Relaxed structures: In0.375Ga0.625As/In0.625Ga0.375P on GaAs(001)

Each layer is strained to the substrate's lattice, and an alloy is one quasirandom cell.

A superlattice of the two layers (As24Ga22In26P24), relaxed in r2SCAN:
96
Lattice="7.9917 0 0 0 7.9917 0 0 0 35.2788" pbc="T T T"
Ga 0.011 4.039 0.761
Ga 3.985 4.028 0.78
Ga 3.986 7.949 0.784
In 0.012 7.963 0.779
As 1.996 4.081 2.183
As 5.996 4.082 2.161
As 2.105 7.897 2.297
As 5.89 7.896 2.274
In 5.955 2.03 3.734
Ga 2.035 5.949 3.736
Ga 5.96 5.95 3.721
In 2.039 2.03 3.751
As 7.99 5.984 5.086
As 4.001 5.886 5.209
As 7.988 1.984 5.286
As 4.002 2.1 5.407
In 0 4.039 6.809
Ga 3.999 4.041 6.817
In -0.001 7.927 6.816
In 3.999 7.941 6.815
As 2.1 4.018 8.331
As 5.895 4.018 8.334
As 2.001 7.983 8.448
As 5.994 7.983 8.451
Ga 2.034 2.038 9.782
Ga 5.962 2.038 9.783
Ga 2.034 5.965 9.785
Ga 5.962 5.965 9.786
As 0.001 5.9 11.112
As 0.002 2.106 11.151
As 3.998 5.99 11.22
As 3.998 1.998 11.259
Ga 3.998 4.021 12.644
Ga 7.991 4.032 12.634
In 0 7.974 12.651
Ga 3.999 7.96 12.651
As 1.998 4.075 14.036
As 5.994 4.074 14.043
As 2.105 7.903 14.151
As 5.889 7.904 14.158
In 2.04 2.03 15.617
In 5.954 2.031 15.63
Ga 2.036 5.951 15.589
Ga 5.958 5.951 15.597
As 0.006 5.986 16.947
As 3.991 5.886 17.07
As 0.007 1.986 17.166
As 3.989 2.099 17.286
In 0.014 4.048 18.68
Ga 3.988 4.048 18.688
In 0.011 7.922 18.687
In 3.983 7.934 18.689
P 2.109 4.034 20.108
P 5.889 4.033 20.066
P 1.996 7.964 20.233
P 5.994 7.964 20.189
In 5.957 2.041 21.616
In 2.039 2.04 21.674
In 2.039 5.958 21.738
In 5.957 5.957 21.68
P 7.966 2.114 23.13
P 4.029 1.999 23.244
P 7.966 5.886 23.174
P 4.029 5.995 23.286
In 7.944 0.014 24.55
Ga 7.945 3.99 24.547
Ga 4.04 0.009 24.566
Ga 4.03 3.988 24.555
P 1.992 3.992 25.763
P 2.103 0.004 25.869
P 5.985 3.992 25.94
P 5.884 0.004 26.047
In 2.031 2.035 27.324
Ga 5.954 2.033 27.32
In 2.031 5.958 27.321
Ga 5.954 5.96 27.321
P 7.887 1.998 28.658
P 7.887 5.995 28.667
P 4.097 2.104 28.775
P 4.096 5.889 28.784
In 4.039 0.007 30.194
In 7.945 0.007 30.189
Ga 4.047 3.99 30.184
In 7.954 3.99 30.188
P 2.113 3.98 31.539
P 5.887 3.981 31.637
P 1.995 0.016 31.663
P 5.994 0.017 31.762
In 2.038 5.955 33.111
In 2.04 2.038 33.169
In 5.957 2.039 33.24
In 5.957 5.956 33.183
P 0.021 5.891 34.612
P 0.022 2.111 34.692
P 3.976 5.989 34.725
P 3.977 1.994 34.808
